Relaxed structures: GeH on GaTe

In the stack, the two sheets are strained by up to about 3% to share a cell.

The stack (Ga14Ge14H14Te14), relaxed in r2SCAN+rVV10:
56
Lattice="10.6683 0 0 -5.3342 9.239 0 0 0 25.624" pbc="T T F"
Te 4.572 0.88 6.984
Te 0.762 2.2 6.985
Te 7.62 3.52 6.984
Te 3.81 4.84 6.985
Te -0.001 6.16 6.986
Te -3.811 7.48 6.985
Te 3.048 8.8 6.985
Ga -0.001 0 8.262
Ga 6.857 1.32 8.262
Ga 3.049 2.64 8.262
Ga -0.763 3.959 8.261
Ga 6.096 5.279 8.262
Ga 2.286 6.6 8.261
Ga -1.525 7.92 8.261
Ga 6.857 1.32 10.69
Ga 3.05 2.64 10.689
Ga -0.764 3.956 10.687
Ga 6.098 5.28 10.69
Ga 2.288 6.602 10.688
Ga -1.528 7.923 10.689
Ga -5.335 9.238 10.692
Te -0.005 6.157 11.944
Te 4.57 0.881 11.974
Te 0.77 2.2 11.964
Te 7.621 3.514 11.97
Te 3.812 4.847 11.964
Te -3.812 7.476 11.974
Te 3.043 8.804 11.971
H 6.409 1.051 14.81
H -0.459 2.371 14.817
H 3.355 3.684 14.816
H 7.166 5.014 14.813
H 0.313 6.332 14.829
H 4.123 7.646 14.812
H -2.737 8.972 14.811
Ge 6.408 1.049 16.349
Ge -2.737 8.969 16.349
Ge -0.455 2.37 16.354
Ge 3.357 3.685 16.354
Ge 7.168 5.01 16.351
Ge 0.312 6.329 16.363
Ge 4.122 7.646 16.351
Ge 0.311 0.169 17.077
Ge 4.122 1.488 17.078
Ge 7.93 2.81 17.079
Ge 1.073 4.128 17.08
Ge 4.883 5.447 17.078
Ge -1.974 6.769 17.079
Ge 1.836 8.088 17.08
H 0.31 0.17 18.616
H 4.121 1.489 18.617
H 7.928 2.811 18.617
H 1.072 4.128 18.618
H 4.882 5.449 18.617
H -1.978 6.771 18.617
H 1.836 8.092 18.618
